Relaxed structures from a DFT study of an O vacancy in amorphous In-Ga-Zn oxide (In:Ga:Zn = 5:1:6)

They can include metastable forms and reference structures, such as a clean host or a free molecule. Learned potentials proposed many of the starting structures, and made any amorphous part.

A periodic cell (Ga6In30O89Zn36, charge +2), relaxed in r2SCAN:
161
Lattice="12.7547 0 0 0 12.7547 0 0 0 12.7547" pbc="T T T"
In 1.372 11.573 0.007
Zn 12.52 8.4 0.078
O 2.074 1.044 0.233
Zn 4.81 10.153 0.213
O 7.263 0.696 0.318
In 8.671 2.319 0.308
O 0.893 4.314 0.496
Zn 10.28 6.044 0.482
Zn 9.814 9.444 0.565
O 6.832 3.348 0.745
In 11.759 3.384 0.763
O 3.293 11.291 1.051
Zn 3.095 5.022 1.295
In 6.434 5.287 1.371
O 6.968 7.392 1.443
O 9.248 11.157 1.438
O 6.333 10.179 1.514
O 9.933 7.73 1.649
O 4.702 1.147 1.712
O 0.106 12.081 1.659
Zn 0.521 5.714 1.849
O 0.371 7.725 1.774
O 3.588 8.438 1.754
In 10.592 0.296 1.913
In 1.267 1.258 2.157
O 12.057 1.931 2.163
O 11.454 5.134 2.19
In 6.688 0.861 2.312
O 8.817 1.663 2.417
O 4.733 4.942 2.527
In 5.458 8.595 2.597
O 2.335 2.924 2.699
Zn 7.984 10.411 2.739
O 7.96 5.049 2.841
O 2.155 5.768 2.87
Ga 3.108 11.145 2.861
In 4.382 2.857 3.004
In 8.39 7.076 3.094
In 11.491 7.75 3.107
In 2.027 7.896 3.183
In 12.68 11.149 3.488
O 2.327 12.743 3.548
O 1.775 10.025 3.573
O 7.275 12.027 3.612
O 6.239 2.351 3.789
In 8.204 3.201 3.807
O 4.496 10.422 3.84
O 10.736 12.402 3.83
O 11.365 9.649 3.949
Ga 11.201 4.825 4.039
O 6.138 7.155 4.003
Zn 1.727 4.142 4.062
O 8.23 9 4.131
O 10.212 6.509 4.288
Zn 8.803 0.078 4.534
O 0.334 7.479 4.542
O 10.068 3.58 4.626
In 4.462 5.865 4.567
O 3.393 7.684 4.789
O 3.611 3.976 4.89
O 0.087 4.618 4.876
Zn 5.947 11.27 4.85
Zn 9.704 9.921 5.119
Ga 1.889 0.1 5.348
O 8.358 1.722 5.497
O 0.288 11.87 5.467
Zn 12.565 9.024 5.602
In 3.348 9.616 5.607
Zn 11.193 12.511 5.72
In 6.631 7.873 5.892
Zn 0.474 6.181 6.021
O 9.375 11.616 6.025
O 1.792 1.761 6.054
O 5.555 9.628 6.108
Zn 10.039 2.455 6.236
Zn 10.066 7.042 6.191
O 2.987 11.668 6.327
O 6.169 12.488 6.308
O 10.778 8.874 6.396
Zn 3.344 2.87 6.456
O 5.144 6.425 6.647
O 1.407 9.373 6.616
In 6.65 1.778 6.765
O 6.555 3.836 6.834
O 8.202 6.872 6.815
O 11.272 1.176 6.953
O 11.544 6.19 7.06
Zn 8.162 4.832 7.257
Zn 7.922 11.877 7.295
Zn 4.448 12.489 7.296
Zn 0.338 1.861 7.382
Zn 1.239 11.167 7.471
O 9.708 3.805 7.568
O 1.728 6.543 7.556
Zn 3.579 7.153 7.619
O 4.573 1.64 7.664
O 3.419 3.946 8.05
Ga 11.228 4.69 7.991
Zn 5.751 9.904 8.072
O 0.047 3.653 8.205
O 0.586 0.052 8.321
In 5.46 4.933 8.267
Zn 1.082 8.284 8.301
Zn 10.902 8.99 8.253
O 7.598 10.28 8.291
O 4.055 8.914 8.443
O 7.461 0.734 8.492
Zn 11.316 12.616 8.538
Zn 1.768 4.822 8.554
Zn 8.017 7.208 8.882
O 4.807 11.474 8.924
O 7.566 5.326 9.126
O 1.418 10.167 9.207
O 10.798 10.807 9.153
Ga 3.955 2.443 9.282
O 4.244 6.335 9.398
O 9.6 8.143 9.435
O 12.308 8.227 9.456
O 10.654 1.16 9.815
O 10.905 5.017 9.845
Zn 8.766 1.134 9.899
Zn 1.545 0.229 9.991
O 2.338 1.995 10.006
O 5.067 3.792 10.045
Zn 5 7.988 10.024
In 8.783 10.042 10.016
In 3.327 10.335 10.007
O 6.853 8.214 10.075
In 6.211 12.508 10.054
Zn 12.413 3.721 10.179
O 1.482 4.641 10.488
Zn 10.944 7.074 10.467
In 12.432 10.157 10.481
In 8.949 4.594 10.643
O 8.184 12.016 10.695
O 4.977 1.31 10.825
O 8.051 2.706 10.959
O 2.78 11.983 11.147
In 4.043 5.41 11.244
O 12.738 12.237 11.221
Ga 11.526 0.874 11.38
O 4.147 9.027 11.48
O 12.514 2.457 11.62
In 5.951 2.934 11.721
O 9.025 6.391 11.728
Zn 0.869 5.846 11.847
In 1.936 2.89 11.898
O 5.584 11.591 11.912
In 7.321 7.564 12.044
O 11.203 9.53 12.038
O 5.916 5.893 12.129
O 11.919 6.624 12.134
O 8.268 9.497 12.052
O 1.263 9.531 12.166
O 2.651 6.407 12.499
In 4.117 0.298 12.613
O 3.789 3.749 12.568
O 10.324 0.971 12.746
O 9.957 4.016 12.721
Zn 2.748 8.327 12.722
In 7.621 11.438 12.72

A periodic cell (Ga6In30O89Zn36, charge +2), relaxed in HSE06:
161
Lattice="12.7547 0 0 0 12.7547 0 0 0 12.7547" pbc="T T T"
In 1.381 11.558 0.003
Zn 12.534 8.401 0.079
O 2.082 1.052 0.224
Zn 4.818 10.181 0.214
O 7.29 0.716 0.316
In 8.69 2.335 0.303
O 0.895 4.319 0.498
Zn 10.305 6.05 0.47
Zn 9.821 9.463 0.559
O 6.863 3.39 0.692
In 11.778 3.383 0.768
O 3.293 11.297 1.057
Zn 3.098 5.055 1.278
In 6.437 5.292 1.377
O 9.227 11.168 1.429
O 6.984 7.387 1.454
O 6.319 10.152 1.518
O 4.723 1.18 1.668
O 9.952 7.736 1.651
O 0.146 12.07 1.662
O 0.363 7.723 1.788
O 3.581 8.418 1.779
In 10.577 0.328 1.923
Zn 0.516 5.717 1.855
In 1.283 1.241 2.142
O 12.079 1.914 2.137
O 11.457 5.119 2.188
In 6.692 0.881 2.29
O 8.82 1.689 2.402
O 4.729 4.946 2.51
In 5.456 8.572 2.581
O 2.339 2.89 2.72
Zn 7.959 10.421 2.725
O 7.94 5.069 2.86
O 2.155 5.768 2.869
Ga 3.1 11.136 2.861
In 4.381 2.869 2.972
In 8.408 7.085 3.077
In 11.491 7.762 3.115
In 2.016 7.889 3.192
In 12.684 11.151 3.473
O 2.338 12.739 3.543
O 1.771 10.018 3.573
O 7.246 12.046 3.591
O 6.245 2.383 3.722
In 8.203 3.21 3.791
O 10.713 12.398 3.808
O 11.381 9.657 3.945
O 4.48 10.422 3.851
Ga 11.199 4.824 4.033
O 6.096 7.16 4.006
Zn 1.73 4.132 4.056
O 8.24 8.996 4.094
O 10.218 6.511 4.277
Zn 8.766 0.078 4.54
O 0.325 7.483 4.546
O 10.065 3.572 4.597
In 4.432 5.87 4.556
O 3.363 7.677 4.805
Zn 5.928 11.279 4.846
O 3.619 3.983 4.884
O 0.085 4.624 4.863
Zn 9.702 9.913 5.106
Ga 1.892 0.097 5.336
O 0.285 11.885 5.432
O 8.33 1.734 5.491
Zn 12.566 9.034 5.599
In 3.331 9.617 5.584
Zn 11.187 12.516 5.689
In 6.585 7.834 5.896
Zn 0.458 6.181 6.024
O 9.359 11.611 6.007
O 1.806 1.751 6.057
O 5.537 9.598 6.115
Zn 10.027 2.456 6.219
Zn 10.056 7.046 6.183
O 2.985 11.667 6.321
O 6.169 12.484 6.313
O 10.774 8.876 6.394
Zn 3.353 2.875 6.456
O 5.127 6.397 6.65
O 1.409 9.384 6.619
In 6.664 1.764 6.807
O 8.179 6.881 6.811
O 11.261 1.166 6.936
O 6.551 3.811 6.88
O 11.529 6.186 7.059
Zn 8.15 4.832 7.275
Zn 7.92 11.853 7.298
Zn 4.446 12.49 7.3
Zn 0.329 1.853 7.358
O 9.71 3.816 7.536
Zn 1.262 11.171 7.485
O 1.725 6.542 7.573
Zn 3.583 7.136 7.648
O 4.581 1.638 7.674
Ga 11.223 4.685 7.986
O 3.422 3.937 8.063
Zn 5.729 9.906 8.067
O 0.031 3.645 8.197
O 0.589 0.052 8.323
In 5.457 4.919 8.281
Zn 1.086 8.29 8.303
Zn 10.881 9.013 8.254
O 7.575 10.285 8.325
O 7.462 0.716 8.505
O 4.053 8.896 8.486
Zn 1.763 4.81 8.562
Zn 11.328 12.627 8.55
Zn 8.013 7.21 8.893
O 4.793 11.471 8.935
O 7.573 5.326 9.138
O 1.42 10.174 9.223
O 10.791 10.813 9.167
Ga 3.963 2.442 9.287
O 4.268 6.313 9.421
O 9.596 8.15 9.445
O 12.303 8.252 9.443
O 10.658 1.147 9.836
O 10.889 5.009 9.835
Zn 8.769 1.122 9.915
Zn 1.545 0.234 10.004
O 2.362 1.987 10.029
In 8.768 10.035 10.025
In 3.321 10.327 10.02
O 5.085 3.777 10.057
Zn 5.002 7.982 10.052
O 6.855 8.2 10.102
In 6.207 12.486 10.054
Zn 12.396 3.702 10.173
Zn 10.97 7.07 10.438
O 1.444 4.617 10.483
In 12.423 10.162 10.482
In 8.949 4.602 10.649
O 8.171 12.007 10.696
O 4.997 1.298 10.825
O 8.074 2.713 10.955
O 2.786 11.974 11.155
O 12.746 12.233 11.229
In 4.084 5.4 11.263
Ga 11.534 0.869 11.399
O 4.153 9.047 11.491
O 12.517 2.45 11.628
In 5.983 2.896 11.705
Zn 0.884 5.838 11.84
O 9.01 6.369 11.75
In 1.936 2.899 11.897
O 5.602 11.619 11.932
O 11.934 6.636 12.115
In 7.339 7.568 12.059
O 8.267 9.507 12.053
O 11.233 9.561 12.062
O 5.901 5.947 12.165
O 1.277 9.528 12.173
O 2.665 6.408 12.474
In 4.108 0.305 12.605
O 3.777 3.756 12.559
O 9.987 4.003 12.719
Zn 2.769 8.326 12.731
In 7.635 11.458 12.714
O 10.323 0.961 12.753

A periodic cell (Ga6In30O89Zn36, charge +2), relaxed in r2SCAN:
161
Lattice="12.7547 0 0 0 12.7547 0 0 0 12.7547" pbc="T T T"
O 9.918 4.003 -0.001
In 1.406 11.576 0.019
Zn 12.557 8.353 0.082
O 2.08 1.049 0.206
Zn 4.817 10.161 0.209
O 7.231 0.677 0.349
In 8.629 2.302 0.312
O 0.875 4.298 0.433
Zn 10.283 6.015 0.529
Zn 9.813 9.417 0.551
In 11.758 3.401 0.73
O 6.812 3.348 0.759
O 3.31 11.298 1.052
Zn 3.122 5.057 1.272
In 6.423 5.299 1.356
O 6.959 7.399 1.433
O 9.277 11.123 1.432
O 6.338 10.187 1.517
O 0.104 12.07 1.646
O 4.681 1.133 1.742
Zn 0.547 5.744 1.742
O 9.935 7.722 1.665
O 0.363 7.75 1.795
O 3.586 8.473 1.758
In 10.573 0.303 1.931
In 1.267 1.265 2.128
O 12.047 1.917 2.098
O 11.483 5.159 2.17
In 6.665 0.846 2.341
O 8.801 1.638 2.413
O 4.735 4.963 2.529
In 5.453 8.607 2.604
O 2.32 2.921 2.706
Zn 7.999 10.404 2.736
O 7.959 5.056 2.827
O 2.137 5.771 2.841
Ga 3.111 11.137 2.861
In 4.375 2.873 2.987
In 8.384 7.077 3.1
In 11.492 7.739 3.129
In 2.029 7.892 3.185
In 12.688 11.155 3.487
O 2.3 12.73 3.533
O 1.778 10.023 3.579
O 7.294 12.016 3.622
O 6.235 2.364 3.79
In 8.208 3.203 3.782
O 4.501 10.43 3.847
O 10.755 12.414 3.843
Zn 1.72 4.171 4.04
Ga 11.226 4.817 4.015
O 6.158 7.167 4
O 11.373 9.65 3.95
O 8.244 9.001 4.133
O 10.218 6.482 4.307
Zn 8.81 0.09 4.542
O 10.138 3.484 4.476
In 4.484 5.869 4.574
O 0.341 7.478 4.555
O 3.411 7.688 4.77
O 3.613 3.987 4.868
O 0.089 4.621 4.899
Zn 5.961 11.266 4.859
Zn 9.713 9.927 5.119
Ga 1.897 0.088 5.338
O 8.374 1.745 5.489
O 0.291 11.862 5.483
Zn 12.573 9.031 5.604
In 3.358 9.608 5.617
Zn 11.2 12.506 5.74
In 6.644 7.882 5.894
O 1.807 1.749 6.044
Zn 0.5 6.186 6.033
O 9.386 11.624 6.029
O 5.569 9.637 6.105
Zn 10.095 2.478 6.157
Zn 10.098 7.039 6.208
O 2.994 11.666 6.328
O 6.188 12.505 6.304
Zn 3.352 2.88 6.426
O 10.784 8.89 6.401
O 5.152 6.437 6.636
O 1.417 9.357 6.623
In 6.665 1.798 6.756
O 6.573 3.855 6.83
O 8.219 6.899 6.821
O 11.268 1.184 6.975
O 11.602 6.271 7.129
Zn 8.178 4.845 7.258
Zn 7.933 11.908 7.293
Zn 4.459 12.502 7.283
Zn 0.363 1.851 7.352
O 9.793 3.915 7.376
Zn 1.245 11.157 7.471
O 4.59 1.65 7.644
O 1.734 6.514 7.584
Zn 3.579 7.137 7.643
O 3.412 3.953 8.013
Ga 11.259 4.762 8.031
Zn 5.754 9.922 8.069
O 0.58 0.047 8.33
O 0.027 3.604 8.261
In 5.47 4.943 8.259
Zn 1.067 8.253 8.301
Zn 10.907 9.003 8.257
O 7.592 10.32 8.292
O 4.068 8.93 8.432
O 7.498 0.768 8.492
Zn 1.722 4.75 8.59
Zn 11.322 12.632 8.55
Zn 8.013 7.227 8.872
O 4.824 11.505 8.921
O 7.582 5.341 9.122
Ga 3.944 2.466 9.245
O 1.436 10.166 9.204
O 10.799 10.849 9.181
O 4.303 6.359 9.378
O 9.574 8.198 9.425
O 12.297 8.243 9.462
Zn 8.782 1.174 9.923
O 10.732 1.277 9.86
O 10.837 4.765 9.861
Zn 1.57 0.209 9.978
O 2.332 1.981 9.96
Zn 11.847 3.086 9.967
O 5.054 3.797 10.013
Zn 5.009 8.001 10.035
In 8.758 10.081 10.012
In 3.351 10.346 9.989
O 6.861 8.239 10.076
In 6.22 12.552 10.057
O 1.876 4.723 10.518
In 12.458 10.138 10.48
In 8.912 4.633 10.683
Zn 10.823 7.402 10.73
O 8.208 12.067 10.702
O 4.98 1.331 10.845
O 8.031 2.72 10.974
O 2.784 11.977 11.144
In 3.922 5.405 11.194
O 12.724 12.168 11.242
Ga 11.529 0.775 11.478
O 4.136 9.035 11.481
O 12.515 2.375 11.63
In 5.89 3.01 11.735
Zn 0.833 5.765 11.713
O 9.053 6.449 11.748
In 1.923 2.904 11.836
O 11.127 9.276 11.905
O 5.591 11.589 11.893
In 7.29 7.57 12.043
O 8.258 9.513 12.046
O 5.885 5.874 12.1
O 11.936 6.569 12.146
O 1.228 9.542 12.176
In 4.136 0.318 12.613
O 3.804 3.733 12.582
O 2.601 6.426 12.55
O 10.241 0.88 12.733
Zn 2.744 8.328 12.723
In 7.623 11.443 12.727

A periodic cell (Ga6In30O89Zn36, charge +2), relaxed in HSE06:
161
Lattice="12.7547 0 0 0 12.7547 0 0 0 12.7547" pbc="T T T"
In 1.419 11.565 0.017
Zn 12.567 8.352 0.086
O 2.091 1.052 0.202
Zn 4.828 10.185 0.206
In 8.642 2.317 0.303
O 7.267 0.687 0.355
O 0.876 4.298 0.43
Zn 10.305 6.012 0.515
Zn 9.811 9.425 0.545
O 6.84 3.387 0.711
In 11.774 3.392 0.733
O 3.312 11.299 1.058
Zn 3.135 5.1 1.258
In 6.421 5.305 1.356
O 6.97 7.392 1.436
O 9.261 11.128 1.419
O 6.326 10.161 1.52
O 4.704 1.163 1.701
Zn 0.54 5.741 1.75
O 9.95 7.722 1.666
O 0.151 12.059 1.651
O 0.353 7.745 1.808
O 3.576 8.45 1.784
In 10.555 0.343 1.943
In 1.285 1.245 2.119
O 12.071 1.9 2.077
O 11.486 5.137 2.168
In 6.67 0.864 2.322
O 8.804 1.668 2.399
O 4.732 4.968 2.515
In 5.451 8.589 2.587
O 2.326 2.885 2.725
Zn 7.979 10.414 2.722
O 7.935 5.075 2.844
O 2.135 5.77 2.838
Ga 3.105 11.126 2.861
In 4.373 2.885 2.956
In 8.396 7.085 3.083
In 11.49 7.748 3.137
In 2.015 7.883 3.196
In 12.688 11.153 3.473
O 2.321 12.726 3.53
O 1.774 10.016 3.581
O 7.267 12.031 3.603
O 6.24 2.394 3.727
In 8.204 3.214 3.767
O 10.731 12.407 3.82
O 11.387 9.656 3.946
O 4.488 10.426 3.855
Zn 1.724 4.161 4.029
Ga 11.222 4.814 4.01
O 6.12 7.175 4
O 8.253 8.996 4.098
O 10.223 6.484 4.295
O 10.125 3.488 4.462
Zn 8.773 0.087 4.552
In 4.458 5.875 4.563
O 0.331 7.481 4.558
O 3.379 7.678 4.79
O 3.623 3.994 4.858
O 0.088 4.624 4.884
Zn 5.944 11.271 4.856
Zn 9.711 9.917 5.11
Ga 1.901 0.084 5.325
O 0.289 11.878 5.445
O 8.346 1.754 5.483
Zn 12.574 9.037 5.602
In 3.341 9.609 5.592
Zn 11.195 12.513 5.708
In 6.602 7.847 5.895
O 1.821 1.738 6.044
Zn 0.481 6.183 6.036
O 9.373 11.619 6.014
Zn 10.076 2.479 6.147
O 5.552 9.609 6.112
Zn 10.089 7.039 6.202
O 2.994 11.663 6.322
O 6.189 12.501 6.309
Zn 3.36 2.884 6.419
O 10.781 8.888 6.4
O 5.138 6.41 6.633
O 1.418 9.37 6.626
In 6.679 1.784 6.799
O 8.197 6.91 6.817
O 6.571 3.83 6.875
O 11.261 1.176 6.957
O 11.586 6.258 7.129
Zn 0.357 1.845 7.33
Zn 8.169 4.846 7.276
Zn 7.931 11.886 7.297
Zn 4.459 12.501 7.288
O 9.79 3.925 7.352
Zn 1.269 11.161 7.484
O 1.729 6.516 7.598
O 4.597 1.647 7.651
Zn 3.583 7.123 7.663
O 3.415 3.943 8.017
Ga 11.255 4.748 8.027
Zn 5.734 9.924 8.066
O 0.586 0.049 8.333
O 0.021 3.596 8.258
In 5.469 4.931 8.27
Zn 1.068 8.261 8.304
Zn 10.888 9.031 8.259
O 7.57 10.326 8.325
O 7.5 0.753 8.506
O 4.068 8.914 8.475
Zn 1.724 4.745 8.596
Zn 11.336 12.643 8.56
Zn 8.01 7.232 8.881
O 4.814 11.504 8.933
O 7.589 5.343 9.133
Ga 3.946 2.469 9.242
O 1.442 10.177 9.22
O 10.796 10.859 9.193
O 4.321 6.339 9.389
O 9.566 8.215 9.433
O 12.291 8.275 9.451
O 10.821 4.735 9.848
Zn 8.782 1.168 9.941
O 10.736 1.264 9.878
Zn 1.571 0.214 9.992
O 2.358 1.973 9.986
Zn 11.844 3.074 9.968
O 5.063 3.783 10.018
In 8.744 10.08 10.022
In 3.35 10.34 9.999
Zn 5.005 7.989 10.062
O 6.857 8.222 10.098
In 6.217 12.538 10.061
O 1.889 4.713 10.522
In 12.456 10.147 10.481
In 8.916 4.636 10.682
Zn 10.834 7.44 10.733
O 8.197 12.06 10.706
O 5.002 1.321 10.855
O 8.046 2.73 10.972
In 3.93 5.391 11.196
O 2.791 11.968 11.152
O 12.73 12.164 11.255
Ga 11.543 0.776 11.493
O 4.137 9.053 11.492
O 12.527 2.372 11.63
In 5.898 2.992 11.728
Zn 0.847 5.759 11.715
In 1.934 2.908 11.843
O 9.044 6.432 11.755
O 11.14 9.285 11.911
O 5.609 11.613 11.912
In 7.301 7.565 12.049
O 8.25 9.518 12.045
O 5.856 5.919 12.126
O 11.947 6.577 12.13
O 1.231 9.542 12.184
O 2.611 6.433 12.533
In 4.131 0.321 12.606
O 3.808 3.737 12.576
O 10.255 0.887 12.744
Zn 2.761 8.333 12.735
In 7.638 11.457 12.723
O 9.947 3.99 12.753

A periodic cell (Ga6In30O89Zn36, charge +2), relaxed in r2SCAN:
161
Lattice="12.7547 0 0 0 12.7547 0 0 0 12.7547" pbc="T T T"
In 1.31 11.585 0.036
In 4.033 0.301 0.146
O 7.216 0.746 0.215
In 8.717 2.26 0.19
O 1.997 1.076 0.258
O 0.934 4.324 0.324
Zn 4.668 10.098 0.441
Zn 9.757 9.464 0.522
In 11.808 3.512 0.631
O 6.902 3.348 0.764
Zn 9.756 5.777 0.898
O 3.141 11.344 1.188
In 6.381 5.273 1.345
Zn 0.506 5.983 1.344
Zn 2.992 4.699 1.372
O 6.846 7.38 1.395
O 9.096 11.096 1.46
O 9.879 7.787 1.621
O 0.366 7.953 1.635
O 3.552 8.597 1.638
O 12.75 12.06 1.631
O 6.181 10.064 1.761
In 10.637 0.278 1.87
O 4.666 1.089 1.977
O 11.998 1.99 1.97
O 11.498 5.248 2.044
In 6.746 1.112 2.198
In 1.181 1.344 2.159
O 8.913 1.686 2.277
O 8.328 5.18 2.387
O 4.718 4.934 2.556
O 2.323 2.986 2.698
O 1.997 5.837 2.654
In 5.348 8.378 2.665
Zn 7.74 10.521 2.874
In 11.522 7.854 3.007
Ga 3.004 11.18 2.977
In 8.359 7.215 3.056
In 2.023 7.928 3.084
In 4.347 2.76 3.318
O 6.42 2.706 3.567
In 8.38 3.315 3.587
O 1.747 9.989 3.622
In 12.722 11.259 3.583
O 7.213 12.3 3.559
O 1.913 12.677 3.629
O 11.299 9.738 3.783
Ga 11.285 4.915 3.893
O 10.909 12.61 3.854
Zn 1.673 4.351 3.952
O 6.378 6.987 4.038
O 4.401 10.861 4.111
O 10.257 6.541 4.198
O 8.145 9.04 4.22
O 10.255 3.527 4.328
O 3.81 7.854 4.321
Zn 8.879 0.149 4.435
O 0.359 7.567 4.497
In 4.598 5.847 4.558
Zn 5.568 12.342 4.638
O 3.466 4.159 4.883
O 0.059 4.678 4.907
O 4.247 1.278 5.017
Zn 9.76 9.863 5.05
Ga 2.617 0.395 5.288
O 8.428 1.815 5.34
Zn 12.634 9.169 5.596
In 3.496 9.616 5.615
O 0.028 11.286 5.756
O 9.366 11.585 5.837
Zn 11.184 12.323 5.82
In 6.691 7.893 5.909
Zn 10.122 2.509 6.011
Zn 0.504 6.273 5.984
O 1.762 1.756 6.146
Zn 10.086 7.058 6.052
Zn 3.446 2.825 6.26
O 10.824 8.868 6.371
O 6.296 12.421 6.435
O 3.042 11.745 6.452
O 5.198 6.278 6.602
O 1.667 9.165 6.578
O 5.306 9.206 6.656
O 8.266 6.864 6.81
O 11.307 1.184 6.891
In 6.976 1.631 6.909
Zn 0.181 2.195 6.982
O 6.674 3.655 6.977
O 9.902 4.043 7.141
O 11.61 6.453 7.209
Zn 1.298 11.042 7.198
Zn 7.981 11.619 7.177
Zn 8.208 4.831 7.251
O 1.84 6.269 7.434
Zn 4.629 12.238 7.48
Zn 3.686 6.987 7.618
O 3.607 3.561 7.979
Ga 11.262 4.866 8.004
O 8.432 0.637 8.117
O 7.817 10.012 8.149
O 0.002 3.685 8.196
Zn 11.086 8.29 8.18
In 5.55 4.769 8.323
Zn 1.394 8.091 8.263
Zn 10.409 0.166 8.364
O 5.223 1.08 8.516
Zn 1.896 4.552 8.459
Zn 5.973 9.638 8.461
Zn 8.018 7.279 8.831
O 3.228 8.562 8.88
O 7.62 5.359 9.108
O 4.784 11.049 9.083
O 1.311 11.186 9.085
O 4.355 6.165 9.325
O 12.626 8.568 9.261
O 10.592 11.194 9.264
Ga 4.037 2.256 9.376
O 9.655 8.116 9.498
O 10.775 4.798 9.801
O 10.607 1.439 9.876
O 2.286 1.851 9.863
Zn 11.769 3.114 9.894
O 6.616 8.206 9.883
In 8.877 10.142 9.946
Zn 1.653 0.103 10.033
Zn 8.554 1.112 10.009
O 5.062 3.68 10.104
Zn 4.717 7.876 10.104
In 3.024 10.22 10.159
In 12.294 10.375 10.23
In 5.778 12.436 10.285
O 1.939 4.582 10.389
O 7.851 12.058 10.587
In 8.88 4.651 10.683
O 7.959 2.731 10.922
Zn 10.575 7.398 11.065
O 4.775 1.3 11.175
In 3.921 5.309 11.217
O 12.736 12.26 11.205
O 2.856 11.947 11.298
Ga 11.493 0.822 11.384
Zn 0.869 5.756 11.425
O 12.485 2.421 11.558
O 4.194 9.03 11.562
In 1.897 2.835 11.755
In 5.876 2.918 11.84
O 11.08 9.381 11.81
O 8.923 6.433 11.867
O 8.188 9.514 11.932
O 1.31 9.632 11.87
O 12.094 6.655 12
In 7.131 7.618 11.977
O 5.852 5.867 12.073
O 5.502 11.559 12.211
O 2.526 6.431 12.355
O 10.201 0.718 12.639
O 3.763 3.667 12.604
O 9.924 3.978 12.647
Zn 2.726 8.268 12.637
Zn 12.642 8.462 12.573
In 7.557 11.447 12.731

A periodic cell (Ga6In30O89Zn36, charge +2), relaxed in HSE06:
161
Lattice="12.7547 0 0 0 12.7547 0 0 0 12.7547" pbc="T T T"
In 1.319 11.586 0.048
In 4.042 0.297 0.158
O 7.252 0.766 0.222
In 8.725 2.281 0.186
O 2.021 1.087 0.253
O 0.95 4.339 0.313
Zn 4.668 10.106 0.45
Zn 9.713 9.437 0.51
In 11.832 3.539 0.612
O 6.919 3.383 0.72
Zn 9.751 5.768 0.902
O 3.139 11.355 1.202
In 6.376 5.276 1.33
Zn 3 4.676 1.388
Zn 0.507 5.981 1.356
O 6.845 7.369 1.381
O 8.985 11.011 1.437
O 9.868 7.767 1.626
O 0.332 7.937 1.649
O 3.5 8.56 1.645
O 0.026 12.125 1.645
O 6.067 10.01 1.843
In 10.726 0.462 1.928
O 4.697 1.115 1.957
O 12.091 2.086 2.011
O 11.501 5.236 2.039
In 6.765 1.105 2.191
In 1.243 1.348 2.157
O 8.932 1.725 2.27
O 8.313 5.185 2.391
O 4.732 4.943 2.556
In 5.293 8.291 2.636
O 2.367 2.988 2.693
O 2.001 5.842 2.651
Zn 7.666 10.487 2.852
In 8.341 7.214 3.041
In 11.503 7.856 3.016
Ga 2.979 11.176 2.987
In 1.995 7.929 3.092
In 4.376 2.761 3.321
O 6.441 2.71 3.527
O 7.194 12.296 3.545
In 8.383 3.328 3.578
O 1.693 9.995 3.561
In 12.699 11.258 3.56
O 1.923 12.69 3.637
O 11.287 9.742 3.765
O 10.901 12.61 3.844
Zn 1.684 4.35 3.941
Ga 11.286 4.907 3.882
O 6.355 6.969 4.026
O 10.26 6.531 4.186
O 8.133 9.006 4.227
O 4.341 10.899 4.159
O 10.242 3.535 4.331
O 3.788 7.848 4.326
Zn 8.849 0.127 4.441
O 0.348 7.572 4.501
In 4.586 5.849 4.564
Zn 5.563 12.35 4.645
O 3.48 4.16 4.874
O 0.063 4.679 4.886
O 4.255 1.292 5.011
Zn 9.751 9.845 5.044
Ga 2.635 0.397 5.29
O 8.418 1.807 5.331
Zn 12.64 9.184 5.581
In 3.531 9.611 5.636
O 0.03 11.278 5.737
O 9.37 11.574 5.829
Zn 11.188 12.318 5.808
In 6.688 7.871 5.88
Zn 10.106 2.5 6.012
Zn 0.481 6.266 5.986
Zn 10.081 7.046 6.042
O 1.769 1.756 6.138
Zn 3.443 2.834 6.255
O 10.829 8.85 6.356
O 6.304 12.442 6.441
O 3.05 11.772 6.477
O 5.192 6.267 6.597
O 1.699 9.18 6.562
O 5.339 9.198 6.642
O 8.252 6.861 6.798
O 11.31 1.171 6.887
In 6.997 1.631 6.917
Zn 0.182 2.186 6.968
O 6.667 3.638 7.004
O 9.89 4.034 7.138
O 11.59 6.431 7.213
Zn 1.314 11.048 7.191
Zn 7.991 11.629 7.179
Zn 8.199 4.828 7.255
O 1.829 6.269 7.436
Zn 4.642 12.25 7.499
Zn 3.68 6.954 7.63
O 3.613 3.553 7.983
Ga 11.251 4.845 8.002
O 8.451 0.652 8.115
O 12.747 3.67 8.19
Zn 11.09 8.284 8.173
O 7.819 10.045 8.181
In 5.553 4.76 8.338
Zn 1.411 8.109 8.252
Zn 10.424 0.168 8.384
O 5.233 1.074 8.548
Zn 1.893 4.547 8.463
Zn 5.982 9.625 8.462
Zn 8.012 7.275 8.823
O 3.24 8.565 8.882
O 7.619 5.353 9.11
O 4.799 11.048 9.096
O 1.322 11.185 9.091
O 12.634 8.601 9.231
O 4.355 6.147 9.332
O 10.603 11.189 9.288
Ga 4.044 2.255 9.376
O 9.652 8.111 9.482
O 10.761 4.763 9.791
O 10.62 1.418 9.908
O 2.31 1.837 9.885
Zn 11.772 3.097 9.897
O 6.59 8.18 9.865
In 8.895 10.137 9.944
Zn 8.557 1.123 10.006
Zn 1.664 0.092 10.062
O 5.069 3.67 10.11
Zn 4.697 7.865 10.125
In 3.037 10.229 10.146
In 12.303 10.369 10.248
In 5.772 12.427 10.304
O 1.938 4.564 10.388
O 7.846 12.075 10.584
In 8.88 4.649 10.674
O 7.974 2.741 10.922
Zn 10.56 7.403 11.062
O 4.794 1.289 11.201
In 3.916 5.299 11.216
O 12.741 12.254 11.224
O 2.868 11.926 11.317
Ga 11.512 0.82 11.413
Zn 0.882 5.767 11.42
O 12.502 2.421 11.566
O 4.177 9.057 11.562
In 1.911 2.841 11.753
In 5.881 2.907 11.835
O 11.057 9.374 11.806
O 8.91 6.417 11.854
O 8.158 9.501 11.885
O 1.269 9.647 11.897
O 12.09 6.656 11.974
In 7.13 7.605 11.955
O 5.824 5.901 12.076
O 5.531 11.571 12.242
O 2.531 6.461 12.288
O 3.765 3.675 12.595
Zn 2.711 8.287 12.631
Zn 12.61 8.455 12.588
O 10.251 0.76 12.701
O 9.945 3.975 12.65
In 7.588 11.474 12.691
